Relaxed surfaces of Al3Au2 (P-3m1)

Miller indices refer to the conventional cell with roughly a = 4.3 Å, c = 5.2 Å. A slab's termination, or an adsorbate's site, needn't be the most stable one. Unless it was free, the lattice is the bulk crystal's, which may come from another functional.

A (0001) slab (9 Al and 6 Au atoms), relaxed in r2SCAN+rVV10:
15
Lattice="4.2875 0 0 -2.1437 3.7131 0 0 0 28.884" pbc="T T F"
Al 0 2.475 7.147
Au 2.144 1.238 7.597
Al 0 0 8.844
Au 0 2.475 10.035
Al 2.144 1.238 10.746
Al 0 2.475 12.572
Au 2.144 1.238 13.312
Al 0 0 14.442
Au 0 2.475 15.572
Al 2.144 1.238 16.312
Al 0 2.475 18.138
Au 2.144 1.238 18.849
Al 0 0 20.04
Au 0 2.475 21.287
Al 2.144 1.238 21.737

A (01-12) slab (18 Al and 12 Au atoms), relaxed in r2SCAN+rVV10 with the first 10 atoms held:
30
Lattice="4.2875 0 0 0 9.2378 0 0 0 25.6004" pbc="T T F"
Au 2.144 7.634 11.527
Al 0 2.887 11.701
Al 0 5.97 11.696
Al 0 9.053 11.691
Au 2.144 4.305 11.865
Au 0 1.382 13.735
Al 2.144 2.8 13.9
Al 2.144 5.872 13.909
Al 2.144 8.955 13.904
Au 0 7.29 14.073
Au 2.144 1.583 7.12
Al 0 3.077 7.101
Al 0 6.08 7.243
Al 0 9.179 7.314
Au 2.144 7.606 7.417
Al 2.144 2.927 9.379
Au 0 4.576 9.36
Al 2.144 6.062 9.419
Al 2.144 9.159 9.472
Au 0 1.345 9.683
Au 2.144 4.342 15.917
Al 0 5.766 16.129
Au 2.144 1.11 16.241
Al 0 2.76 16.222
Al 0 8.862 16.181
Au 0 7.318 18.183
Al 2.144 5.745 18.286
Al 2.144 8.845 18.358
Al 2.144 2.609 18.5
Au 0 4.104 18.48
